Relaxed structures from a DFT study of interstitial H in amorphous InGaZnO4 of low density (5.53 g/cm³)

They can include metastable forms and reference structures, such as a clean host or a free molecule. Learned potentials proposed many of the starting structures, and made any amorphous part.

A periodic cell (Ga24HIn24O96Zn24, charge +1), relaxed in r2SCAN:
169
Lattice="13.19 0 0 0 13.19 0 0 0 13.19" pbc="T T T"
O 1.661 3.702 0.015
O 5.838 11.094 0.097
In 8.023 4.763 0.162
Zn 8.548 7.658 0.167
O 5.691 0.87 0.301
O 11.33 11.651 0.306
In 11.395 4.699 0.387
Ga 3.156 7.189 0.458
O 0.377 0.766 0.577
Zn 12.092 7.911 0.551
Ga 5.814 9.344 0.604
Zn 9.525 12.585 0.642
O 9.959 1.253 0.683
O 4.426 3.7 0.666
O 10.056 8.763 0.664
O 4.691 7.963 1.108
O 7.425 3.005 1.24
Zn 11.796 1.276 1.447
O 7.704 6.44 1.524
O 0.663 11.185 1.581
O 9.769 4.674 1.714
Zn 1.416 4.493 1.767
O 2.322 6.295 1.801
O 3.351 12.663 1.842
O 8.704 11.449 1.928
O 12.741 4.735 2.036
Ga 12.066 11.283 1.973
Zn 1.47 12.989 1.998
In 6.475 1.266 2.171
O 12.986 7.898 2.237
O 6.766 9.142 2.252
In 9.204 2.689 2.399
Ga 4.229 3.786 2.474
In 9.08 9.502 2.525
In 5.994 7.057 2.639
O 11.573 12.824 2.9
O 11.254 2.451 2.976
Ga 1.287 7.164 3.048
O 2.534 3.611 3.08
O 5.231 5.187 3.109
O 11.142 10.184 3.135
O 8.271 1.069 3.239
O 6.09 12.65 3.198
O 5.382 2.595 3.392
In 9.131 5.893 3.378
Ga 4.294 12.346 3.377
O 0.883 0.808 3.549
O 9.793 7.832 3.48
Ga 11.99 4.072 3.564
Zn 11.68 8.326 3.602
In 8.121 12.311 3.773
Ga 6.088 9.904 3.859
O 4.423 10.638 4.006
Zn 12.24 1.074 4.082
O 8.355 3.903 4.094
Ga 6.538 4.395 4.233
O 2.177 8.352 4.17
O 7.183 6.289 4.355
O 3.673 0.434 4.529
O 10.893 5.219 4.46
O 0.899 5.921 4.467
O 7.759 10.317 4.473
Zn 11.109 11.629 4.506
O 5.408 8.294 4.551
Zn 1.65 4.124 4.704
Ga 1.966 0.93 4.952
O 13.036 3.328 4.963
Zn 3.598 9.208 5.125
In 4.761 2.018 5.355
O 12.498 8.041 5.354
O 9.427 12.056 5.459
Zn 1.282 7.513 5.626
Zn 12.106 6.128 5.66
Ga 6.503 7.375 5.749
O 5.809 3.729 5.791
O 11.661 1.096 5.897
O 2.515 2.579 5.863
Zn 9.061 3.704 6.043
O 12.158 11.081 5.967
O 1.646 12.969 6.347
Ga 12.233 2.746 6.544
O 7.954 8.237 6.508
In 8.368 10.398 6.687
O 8.117 5.232 6.819
In 9.995 0.31 6.903
O 8.676 1.94 6.9
In 11.925 9.217 6.902
O 4.952 0.813 7.036
O 5.455 6.629 7.023
O 3.485 9.614 7.056
O 10.797 3.694 7.18
O 10.702 6.722 7.162
O 6.498 11.166 7.165
Zn 6.245 4.881 7.291
Ga 8.856 6.813 7.33
O 13.059 5.36 7.38
In 0.01 12.134 7.371
O 1.41 7.6 7.477
Ga 1.985 2.883 7.658
In 3.196 13.013 7.732
O 10.095 9.605 7.781
O 0.247 2.337 7.923
Ga 11.352 5.221 8.067
Ga 2.088 9.173 8.133
O 0.318 10.063 8.136
Zn 6.772 12.798 8.06
O 2.413 4.546 8.184
Zn 5.124 10.25 8.215
O 8.797 12.319 8.238
Ga 1.316 6.016 8.414
O 11.568 13.114 8.411
Zn 5.152 2.075 8.55
O 3.098 1.805 8.757
Zn 5.037 7.388 8.758
In 8.25 2.325 8.888
O 5.489 3.958 8.868
O 3.947 11.623 9.018
O 1.293 12.753 9.034
O 6.626 1.083 9.228
O 8.834 7.182 9.156
Ga 10.006 8.601 9.345
O 3.271 6.733 9.409
O 5.917 8.982 9.399
Zn 3.831 4.859 9.524
In 12.99 1.008 9.584
O 8.244 4.245 9.551
O 11.758 8.117 9.79
O 11.251 5.245 9.89
O 2.019 9.163 10.011
In 9.887 12.57 10.005
O 9.453 1.4 10.248
O 0.818 6.437 10.227
O 6.012 6.359 10.165
Ga 6.605 4.672 10.268
In 13.126 9.658 10.286
O 11.348 11 10.357
Ga 2.879 1.853 10.629
In 7.328 7.94 10.611
In 2.59 11.706 10.586
H 11.981 11.692 10.624
Zn 9.453 5.297 10.663
Ga 12.24 6.55 10.739
O 9.164 9.288 10.802
O 1.055 2.01 10.946
Ga 2.366 7.374 10.907
O 3.666 3.473 10.97
O 11.731 0.475 11.205
O 3.409 0.333 11.435
O 0.64 11.402 11.427
O 6.607 4.015 11.945
O 8.409 6.409 11.896
In 10.35 2.055 11.96
O 9.049 11.847 11.954
O 9.768 4.042 12.241
O 3.304 6.078 12.174
In 10.493 10.09 12.245
Zn 7.467 10.934 12.327
O 12.557 9.249 12.376
O 11.916 6.4 12.531
O 3.138 10.955 12.476
Zn 12.759 12.644 12.518
Ga 3.286 4.289 12.562
O 2.062 8.241 12.602
O 7.145 8.921 12.569
Ga 0.613 2.314 12.708
Zn 5.875 2.636 12.921
O 12.082 2.83 12.964
In 1.317 10.138 13.1
In 4.308 12.555 13.165

A periodic cell (Ga24HIn24O96Zn24, charge +1), relaxed in HSE06:
169
Lattice="13.19 0 0 0 13.19 0 0 0 13.19" pbc="T T T"
O 1.659 3.698 0.025
O 5.842 11.079 0.038
Zn 8.552 7.651 0.142
In 8.017 4.753 0.163
O 5.691 0.869 0.32
O 11.332 11.64 0.304
In 11.388 4.696 0.396
Ga 3.164 7.207 0.457
Zn 12.108 7.911 0.542
O 0.363 0.771 0.577
O 10.044 8.777 0.644
Ga 5.832 9.344 0.586
Zn 9.517 12.566 0.626
O 9.958 1.239 0.684
O 4.417 3.706 0.663
O 4.711 7.963 1.097
O 7.432 3.005 1.25
Zn 11.782 1.257 1.461
O 7.707 6.433 1.508
O 0.663 11.183 1.555
O 9.767 4.669 1.721
Zn 1.415 4.53 1.761
O 2.314 6.337 1.798
O 3.362 12.652 1.836
O 12.734 4.723 2.027
Ga 12.074 11.286 1.97
O 8.732 11.457 1.967
Zn 1.476 12.988 1.994
In 6.477 1.271 2.179
O 12.98 7.899 2.241
O 6.779 9.144 2.234
In 9.197 2.692 2.415
Ga 4.234 3.79 2.47
In 9.102 9.511 2.501
In 6.009 7.052 2.617
O 11.604 12.826 2.904
O 11.246 2.459 2.975
O 2.54 3.652 3.074
O 5.258 5.183 3.083
Ga 1.287 7.191 3.057
O 11.154 10.193 3.138
O 8.266 1.068 3.237
O 6.096 12.656 3.194
O 5.361 2.582 3.382
In 9.132 5.897 3.366
O 9.783 7.839 3.448
Ga 4.303 12.346 3.371
O 0.899 0.794 3.565
Ga 11.983 4.084 3.56
Zn 11.674 8.328 3.603
Ga 6.09 9.89 3.837
In 8.114 12.317 3.783
O 4.436 10.639 3.997
Zn 12.256 1.099 4.082
O 8.354 3.907 4.099
Ga 6.546 4.406 4.23
O 2.149 8.372 4.197
O 7.188 6.291 4.338
O 10.891 5.244 4.433
O 3.68 0.429 4.524
O 0.894 5.932 4.452
O 5.412 8.282 4.522
O 7.735 10.332 4.481
Zn 11.109 11.644 4.503
Zn 1.636 4.129 4.693
Ga 1.978 0.909 4.965
O 13.02 3.335 4.96
Zn 3.593 9.22 5.119
In 4.742 2.028 5.341
O 12.462 8.053 5.38
O 9.418 12.05 5.467
Zn 1.247 7.491 5.632
Zn 12.039 6.149 5.692
Ga 6.493 7.366 5.729
O 5.784 3.736 5.764
O 11.646 1.106 5.89
O 2.502 2.571 5.862
O 12.169 11.131 5.977
Zn 9.039 3.692 6.073
O 1.669 12.961 6.368
Ga 12.228 2.743 6.543
O 7.946 8.219 6.486
In 8.36 10.359 6.651
O 8.082 5.223 6.822
In 10.011 0.297 6.91
O 8.7 1.926 6.941
In 11.93 9.282 6.885
O 4.919 0.848 7.022
O 5.448 6.64 7.011
O 3.491 9.609 7.065
O 10.803 3.694 7.178
O 10.664 6.679 7.177
O 6.55 11.151 7.235
Zn 6.204 4.879 7.278
Ga 8.829 6.798 7.332
O 13.041 5.38 7.396
In 0.037 12.144 7.389
O 1.433 7.588 7.477
Ga 1.983 2.878 7.656
In 3.211 13.028 7.745
O 10.089 9.588 7.752
O 0.244 2.341 7.921
Ga 11.344 5.206 8.086
Ga 2.092 9.162 8.13
O 0.323 10.064 8.128
Zn 6.858 12.77 8.133
O 2.392 4.543 8.184
Zn 5.124 10.251 8.238
O 8.855 12.354 8.288
Ga 1.304 6.016 8.422
O 11.604 13.129 8.406
Zn 5.161 2.068 8.543
O 3.09 1.811 8.767
Zn 5.031 7.375 8.763
In 8.265 2.3 8.916
O 5.482 3.952 8.87
O 3.927 11.628 9.022
O 1.299 12.771 9.046
O 8.813 7.209 9.14
O 6.631 1.084 9.236
Ga 10.004 8.604 9.333
O 3.267 6.72 9.425
O 5.906 8.967 9.42
Zn 3.815 4.843 9.519
In 13.003 1.019 9.586
O 8.241 4.218 9.555
O 11.75 8.117 9.804
O 11.243 5.246 9.903
O 1.998 9.141 10.002
In 9.94 12.597 10.037
O 6.021 6.339 10.156
O 0.808 6.437 10.233
O 9.453 1.405 10.292
Ga 6.605 4.654 10.267
In 13.131 9.643 10.28
O 11.37 11.004 10.353
Ga 2.874 1.859 10.636
In 7.324 7.915 10.597
In 2.589 11.742 10.594
H 12.027 11.669 10.613
Zn 9.449 5.254 10.681
Ga 12.232 6.548 10.747
O 9.176 9.283 10.8
Ga 2.359 7.369 10.909
O 1.054 2 10.962
O 3.651 3.476 10.98
O 11.738 0.48 11.195
O 3.425 0.347 11.439
O 0.639 11.396 11.412
O 6.622 3.999 11.942
O 8.405 6.391 11.886
O 9.057 11.831 11.946
In 10.351 2.056 11.987
O 3.284 6.082 12.188
In 10.508 10.086 12.231
Zn 7.465 10.887 12.237
O 9.763 4.031 12.268
O 12.567 9.25 12.367
O 11.91 6.39 12.538
O 7.14 8.9 12.54
O 3.126 10.989 12.467
Zn 12.756 12.642 12.513
Ga 3.273 4.294 12.566
O 2.085 8.264 12.597
Ga 0.604 2.32 12.718
Zn 5.867 2.64 12.935
O 12.077 2.845 12.95
In 1.325 10.149 13.079
In 4.325 12.552 13.166

A periodic cell (Ga24HIn24O96Zn24, charge +1), relaxed in r2SCAN:
169
Lattice="13.19 0 0 0 13.19 0 0 0 13.19" pbc="T T T"
O 1.667 3.665 0.012
In 8.038 4.738 0.147
Zn 8.398 7.658 0.166
O 11.313 11.713 0.318
O 5.533 0.957 0.385
In 11.408 4.696 0.388
Zn 12.863 7.735 0.396
Ga 3.13 7.199 0.494
O 0.358 0.725 0.552
O 9.707 8.925 0.645
Ga 5.74 9.417 0.597
Zn 9.42 12.584 0.614
O 9.925 1.261 0.702
O 4.432 3.875 0.655
O 7.415 2.998 1.234
O 4.589 8.057 1.168
Zn 11.77 1.204 1.451
O 7.653 6.397 1.519
O 0.683 11.185 1.631
O 9.771 4.661 1.694
Zn 1.405 4.424 1.775
O 2.375 6.219 1.828
O 3.341 12.507 1.8
Ga 12.073 11.293 1.948
O 12.747 4.712 2.05
Zn 1.482 12.998 1.98
O 8.778 11.553 2.07
In 6.444 1.274 2.199
O 6.715 9.201 2.243
O 13.163 7.829 2.256
In 9.192 2.672 2.4
Ga 4.215 3.875 2.47
In 9.054 9.557 2.545
In 5.981 7.1 2.626
O 11.614 12.822 2.92
O 11.233 2.408 3
O 2.539 3.593 3.098
Ga 1.42 7.104 3.14
O 11.172 10.158 3.083
O 5.182 5.264 3.169
O 6.077 12.614 3.168
O 8.19 1.145 3.349
In 9.148 5.907 3.348
O 5.408 2.696 3.374
O 9.812 7.846 3.45
Zn 11.713 8.294 3.444
Ga 4.275 12.325 3.366
O 0.91 0.871 3.501
Ga 11.975 4.024 3.557
In 8.106 12.372 3.848
Ga 6.086 9.949 3.869
Zn 12.273 1.063 4.097
O 8.375 3.925 4.079
O 4.428 10.674 4.15
Ga 6.546 4.398 4.186
O 7.219 6.29 4.318
O 2.271 8.321 4.252
O 3.704 0.545 4.396
O 10.906 5.212 4.428
O 5.464 8.299 4.545
O 7.754 10.347 4.501
Zn 11.094 11.595 4.461
O 0.955 5.933 4.569
Zn 1.662 4.134 4.728
Ga 2.011 1.016 4.889
O 13.043 3.295 4.95
Zn 3.708 9.127 5.211
In 4.796 2.06 5.333
O 12.495 8.047 5.271
O 9.461 12.068 5.489
Zn 12.144 6.126 5.573
Ga 6.565 7.345 5.712
Zn 1.245 7.641 5.685
O 5.917 3.714 5.786
O 2.539 2.639 5.881
O 12.216 11.014 5.862
O 11.808 0.994 5.971
Zn 9.046 3.716 6.019
O 1.704 12.993 6.24
O 7.941 8.258 6.523
Ga 12.28 2.734 6.556
In 8.355 10.418 6.691
O 8.22 5.306 6.846
In 11.769 9.155 6.799
In 10.009 0.313 6.945
O 8.694 1.94 6.903
O 5.491 6.551 6.947
O 4.91 0.838 6.992
O 10.794 3.655 7.125
O 10.753 6.784 7.12
In 13.154 12.302 7.149
O 3.713 9.282 7.186
O 6.523 11.223 7.193
Zn 6.375 4.846 7.286
O 13 5.268 7.299
Ga 8.911 6.92 7.395
O 1.233 7.658 7.564
Ga 2.023 2.942 7.687
In 3.182 13.04 7.715
O 10.014 9.607 7.783
O 0.292 2.348 7.94
Ga 11.275 5.213 7.991
O 2.409 4.642 8.225
Zn 5.202 10.279 8.244
Zn 6.862 12.793 8.161
O 12.807 10.314 8.332
O 8.846 12.351 8.315
Ga 1.132 5.965 8.362
Ga 2.601 8.566 8.414
O 11.595 13.079 8.417
Zn 5.153 2.078 8.496
Zn 5.239 7.397 8.614
H 11.977 10.744 8.64
O 3.105 1.836 8.763
O 5.471 3.955 8.81
In 8.288 2.277 8.911
O 1.309 12.719 8.921
O 3.946 11.606 8.959
O 6.606 1.112 9.235
O 8.91 7.282 9.21
O 3.298 7.027 9.382
O 5.966 8.964 9.396
O 8.232 4.231 9.508
Zn 3.897 5.012 9.477
Ga 9.978 8.871 9.526
In 13.044 0.943 9.585
O 11.229 5.205 9.819
O 11.674 8.109 9.956
O 5.904 6.257 10.119
O 1.89 9.149 10.056
In 10.031 12.515 10.099
Ga 6.586 4.587 10.241
O 0.802 6.374 10.191
O 9.439 1.351 10.291
O 11.065 10.679 10.344
In 13.009 9.733 10.428
In 2.594 11.698 10.525
Ga 2.917 1.884 10.639
Zn 9.433 5.305 10.62
In 7.279 7.829 10.617
Ga 12.194 6.503 10.698
O 1.084 1.981 10.947
O 3.648 3.556 10.933
O 8.853 9.331 10.913
Ga 2.246 7.377 10.97
O 11.731 0.515 11.179
O 3.435 0.322 11.394
O 0.686 11.441 11.439
O 6.645 3.952 11.915
O 8.376 6.368 11.885
In 10.34 2.06 11.973
O 9.008 11.86 12.001
O 3.238 6.145 12.14
Zn 7.525 10.643 12.06
O 9.799 4.069 12.211
In 10.46 10.102 12.327
O 3.212 10.885 12.395
Zn 12.693 12.615 12.437
Ga 3.249 4.331 12.536
O 12.13 6.318 12.517
O 6.894 8.738 12.542
O 12.573 9.323 12.523
Ga 0.6 2.275 12.703
O 1.843 8.177 12.738
Zn 5.831 2.684 12.965
O 12.079 2.816 12.982
In 1.381 10.244 13.132
In 4.358 12.516 13.12
O 5.937 11.119 13.166

A periodic cell (Ga24HIn24O96Zn24, charge +1), relaxed in HSE06:
169
Lattice="13.19 0 0 0 13.19 0 0 0 13.19" pbc="T T T"
O 1.661 3.669 0.015
In 8.034 4.737 0.149
Zn 8.423 7.656 0.149
O 11.323 11.697 0.314
O 5.579 0.936 0.377
In 11.401 4.695 0.392
Zn 12.834 7.746 0.404
O 0.353 0.734 0.546
Ga 3.139 7.209 0.493
O 9.722 8.941 0.622
Ga 5.767 9.401 0.587
Zn 9.435 12.566 0.616
O 9.93 1.251 0.703
O 4.414 3.839 0.651
O 4.622 8.037 1.147
O 7.423 3.003 1.241
Zn 11.767 1.201 1.455
O 7.665 6.397 1.506
O 0.693 11.185 1.601
O 9.77 4.659 1.699
Zn 1.406 4.457 1.767
O 2.367 6.257 1.83
O 3.359 12.53 1.8
Ga 12.089 11.294 1.942
O 12.74 4.708 2.039
Zn 1.488 13.001 1.973
O 8.787 11.547 2.09
In 6.453 1.276 2.197
O 6.73 9.188 2.235
O 13.15 7.837 2.262
In 9.192 2.675 2.404
Ga 4.218 3.862 2.463
In 9.079 9.559 2.516
In 5.998 7.086 2.608
O 11.641 12.827 2.91
O 11.23 2.423 2.992
O 2.542 3.629 3.093
O 5.214 5.246 3.126
Ga 1.412 7.128 3.146
O 11.183 10.172 3.086
O 6.081 12.635 3.178
O 8.202 1.129 3.32
In 9.144 5.908 3.335
O 5.392 2.673 3.364
O 9.802 7.849 3.416
Ga 4.285 12.325 3.365
O 0.924 0.861 3.514
Zn 11.708 8.303 3.458
Ga 11.967 4.042 3.55
In 8.094 12.368 3.849
Ga 6.085 9.924 3.853
Zn 12.283 1.09 4.088
O 8.37 3.919 4.08
O 4.438 10.666 4.127
Ga 6.55 4.393 4.176
O 7.218 6.283 4.303
O 2.241 8.335 4.279
O 3.704 0.525 4.411
O 10.899 5.235 4.401
Zn 11.088 11.629 4.446
O 5.458 8.282 4.523
O 7.728 10.357 4.51
O 0.936 5.943 4.554
Zn 1.643 4.139 4.718
Ga 2.016 0.995 4.902
O 13.023 3.304 4.946
Zn 3.701 9.131 5.209
In 4.776 2.058 5.32
O 12.455 8.065 5.312
O 9.447 12.061 5.491
Zn 12.059 6.15 5.618
Ga 6.549 7.329 5.695
Zn 1.209 7.606 5.691
O 5.879 3.717 5.756
O 2.524 2.631 5.875
O 12.232 11.084 5.853
O 11.789 1.004 5.957
Zn 9.016 3.697 6.045
O 1.712 12.992 6.265
O 7.936 8.23 6.498
Ga 12.269 2.732 6.551
In 8.334 10.371 6.656
O 8.166 5.28 6.849
In 11.774 9.264 6.77
In 10.014 0.305 6.942
O 8.699 1.922 6.938
O 5.476 6.569 6.944
O 4.877 0.867 6.985
O 10.788 3.639 7.131
O 10.706 6.712 7.13
O 3.712 9.277 7.2
In 13.163 12.333 7.171
Zn 6.311 4.842 7.268
O 12.974 5.269 7.317
O 6.562 11.204 7.253
Ga 8.88 6.882 7.384
O 1.26 7.623 7.567
Ga 2.018 2.932 7.679
In 3.187 13.051 7.728
O 10.008 9.601 7.753
O 0.287 2.35 7.931
Ga 11.261 5.18 8.019
O 2.387 4.63 8.219
Zn 6.927 12.767 8.218
Zn 5.193 10.278 8.27
O 12.801 10.346 8.33
Ga 1.113 5.949 8.371
Ga 2.608 8.537 8.417
O 8.893 12.389 8.352
O 11.615 13.116 8.409
Zn 5.161 2.071 8.499
Zn 5.251 7.393 8.635
H 11.985 10.764 8.681
O 3.099 1.843 8.768
O 5.463 3.955 8.822
In 8.301 2.246 8.939
O 1.312 12.751 8.936
O 3.927 11.618 8.967
O 6.609 1.109 9.243
O 8.893 7.287 9.183
O 3.313 7.012 9.4
O 5.978 8.963 9.412
O 8.235 4.193 9.524
Zn 3.872 4.99 9.472
Ga 9.982 8.835 9.489
In 13.048 0.967 9.588
O 11.226 5.207 9.842
O 11.678 8.113 9.953
O 1.871 9.111 10.047
O 5.954 6.263 10.112
In 10.061 12.531 10.115
Ga 6.592 4.584 10.241
O 0.798 6.362 10.2
O 9.437 1.345 10.334
O 11.104 10.711 10.343
In 13.02 9.729 10.421
In 2.598 11.748 10.54
Ga 2.908 1.895 10.64
Zn 9.432 5.256 10.644
In 7.305 7.831 10.611
Ga 12.193 6.508 10.707
O 3.633 3.56 10.938
O 8.898 9.317 10.892
O 1.082 1.987 10.954
Ga 2.244 7.37 10.971
O 11.746 0.531 11.175
O 3.446 0.348 11.405
O 0.698 11.432 11.428
O 6.641 3.965 11.921
O 8.391 6.359 11.883
In 10.344 2.056 11.995
O 9.022 11.843 11.999
Zn 7.526 10.652 12.052
O 9.791 4.051 12.24
O 3.225 6.141 12.154
In 10.475 10.101 12.296
O 3.205 10.925 12.39
Zn 12.698 12.61 12.427
Ga 3.24 4.329 12.54
O 12.109 6.32 12.524
O 6.926 8.75 12.527
O 12.588 9.319 12.505
Ga 0.592 2.285 12.706
O 1.876 8.197 12.732
Zn 5.839 2.681 12.97
O 12.076 2.832 12.97
In 1.391 10.244 13.109
In 4.373 12.521 13.128
O 5.925 11.102 13.158

A periodic cell (Ga24HIn24O96Zn24, charge +1), relaxed in r2SCAN:
169
Lattice="13.19 0 0 0 13.19 0 0 0 13.19" pbc="T T T"
O 1.624 3.672 0.006
In 8.016 4.732 0.171
Zn 8.523 7.627 0.223
O 5.648 0.88 0.276
O 11.284 11.698 0.346
In 11.385 4.686 0.355
Ga 3.126 7.201 0.451
Zn 12.037 7.918 0.536
O 0.318 0.734 0.577
Ga 5.767 9.357 0.633
Zn 9.418 12.601 0.603
O 9.899 1.269 0.715
O 4.399 3.745 0.676
O 10.008 8.784 0.656
O 4.626 7.985 1.176
O 7.379 3.03 1.291
Zn 11.744 1.256 1.448
O 7.683 6.413 1.578
O 0.656 11.168 1.635
Zn 1.387 4.508 1.738
O 9.757 4.674 1.701
O 2.264 6.319 1.78
O 3.34 12.722 1.799
O 12.717 4.742 2.015
Ga 12.053 11.314 1.984
O 8.692 11.49 1.974
Zn 1.438 12.991 1.976
In 6.438 1.28 2.144
O 12.92 7.892 2.226
O 6.718 9.159 2.293
In 9.174 2.71 2.438
Ga 4.208 3.766 2.491
In 9.061 9.541 2.514
In 5.954 7.056 2.65
O 11.592 12.851 2.937
O 11.235 2.463 2.984
Ga 1.228 7.18 3.024
O 2.5 3.681 3.075
O 5.278 5.126 3.131
O 11.11 10.216 3.133
O 6.066 12.641 3.136
O 8.181 1.147 3.315
Ga 4.273 12.385 3.313
O 5.129 2.389 3.35
In 9.132 5.935 3.358
Ga 11.974 4.086 3.548
O 9.751 7.884 3.505
O 0.922 0.829 3.563
Zn 11.652 8.371 3.601
In 8.09 12.365 3.771
Ga 6.054 9.918 3.891
O 4.41 10.711 4.038
Zn 12.265 1.116 4.085
O 8.37 3.991 4.147
O 2.103 8.414 4.103
Ga 6.587 4.526 4.335
O 10.905 5.277 4.418
O 7.142 6.388 4.397
O 0.884 5.961 4.47
O 7.702 10.381 4.515
Zn 11.088 11.661 4.51
O 5.315 8.348 4.616
Zn 1.639 4.15 4.703
O 3.645 0.19 4.755
Ga 1.926 0.901 5.021
O 13.032 3.377 4.972
Zn 3.475 9.308 5.024
O 12.505 8.089 5.337
In 4.744 2.005 5.357
O 9.392 12.134 5.442
Zn 12.159 6.152 5.581
Zn 1.251 7.58 5.611
O 2.54 2.552 5.849
O 5.818 3.722 5.793
Ga 6.435 7.439 5.803
O 11.632 1.173 5.883
O 12.043 11.046 5.999
Zn 9.081 3.82 6.139
O 1.64 12.93 6.411
Ga 12.227 2.792 6.56
O 7.831 8.342 6.595
In 8.351 10.498 6.645
In 9.995 0.361 6.901
O 8.101 5.366 6.862
In 11.729 9.13 6.902
O 3.147 10.203 6.871
In 3.614 12.317 6.889
O 5.087 0.688 6.952
O 8.711 2.026 6.968
O 10.861 3.865 7.145
O 5.403 6.643 7.064
O 10.676 6.883 7.112
O 6.407 11.229 7.158
Zn 6.245 4.896 7.322
O 13.094 5.642 7.374
Ga 8.832 6.968 7.414
O 1.837 7.658 7.379
In 13.179 12.049 7.367
Ga 2.006 2.829 7.67
O 9.952 9.672 7.779
O 0.241 2.345 7.927
Zn 6.853 12.944 7.947
Ga 11.389 5.408 8.039
Ga 1.976 9.341 8.065
O 0.16 9.948 8.087
O 2.371 4.542 8.162
O 8.763 12.36 8.201
Ga 1.427 6.134 8.393
O 11.547 13.109 8.378
Zn 5.04 1.994 8.527
Zn 5.603 10.305 8.547
O 3.107 1.8 8.739
O 5.461 3.913 8.843
Zn 4.973 7.331 8.811
In 8.212 2.305 8.959
O 4.144 11.774 9.004
O 1.139 12.546 9.094
O 6.544 1.103 9.247
O 8.861 7.355 9.219
O 8.231 4.252 9.545
Zn 3.778 4.774 9.521
O 3.229 6.687 9.465
Ga 9.935 8.938 9.504
H 4.55 12.537 9.456
In 13.013 0.937 9.568
O 5.738 8.91 9.661
O 11.649 8.191 9.829
O 11.248 5.316 9.853
O 2.017 9.376 9.94
In 10.021 12.529 9.997
O 5.992 6.291 10.154
O 0.775 6.611 10.166
O 9.363 1.312 10.293
Ga 6.569 4.598 10.256
In 12.962 9.845 10.266
O 11.024 10.71 10.259
In 2.466 11.679 10.54
Ga 2.908 1.795 10.584
Zn 9.469 5.279 10.658
Ga 12.194 6.651 10.721
In 7.31 7.81 10.694
Ga 2.323 7.439 10.906
O 8.831 9.371 10.926
O 1.095 1.876 10.976
O 3.661 3.431 11.002
O 3.565 0.237 11.242
O 11.684 0.514 11.164
O 0.571 11.411 11.498
O 6.617 3.974 11.939
O 8.434 6.361 11.941
In 10.304 2.024 11.964
O 9.008 11.863 11.992
Zn 7.511 10.684 12.127
O 9.754 4.016 12.224
O 3.245 6.078 12.182
In 10.459 10.154 12.265
O 12.521 9.27 12.405
O 3.079 10.992 12.449
O 11.899 6.401 12.514
Zn 12.641 12.643 12.453
Ga 3.24 4.288 12.564
O 2.085 8.295 12.572
Ga 0.586 2.271 12.704
O 7.037 8.738 12.659
Zn 5.797 2.648 12.91
O 12.058 2.808 12.949
In 1.26 10.158 13.11
O 5.864 11.045 13.148
In 4.336 12.518 13.097
